Relaxed surfaces of Cr4Ge2Cl2O9 (P321)

Miller indices refer to the conventional cell with roughly a = 5.0 Å, c = 12.1 Å. A slab's termination, or an adsorbate's site, needn't be the most stable one. Unless it was free, the lattice is the bulk crystal's, which may come from another functional.

A (0001) slab (2 Cl, 4 Cr, 2 Ge and 9 O atoms), relaxed in r2SCAN+rVV10+U:
17
Lattice="4.9333 0 0 -2.4666 4.2723 0 0 0 24.1542" pbc="T T F"
Cl 0 2.848 7.138
Ge 0 2.848 9.239
O 3.254 0.039 9.83
O 0.873 1.435 9.83
O 3.273 2.799 9.83
Cr 0 0 10.81
Cr 2.467 1.424 11.027
O 1.549 0 12.077
O -0.775 1.342 12.077
O 1.692 2.931 12.077
Cr 0 2.848 13.127
Cr 0 0 13.345
O 0.806 1.474 14.324
O -1.594 2.837 14.324
O 0.787 4.234 14.324
Ge 2.467 1.424 14.915
Cl 2.467 1.424 17.016
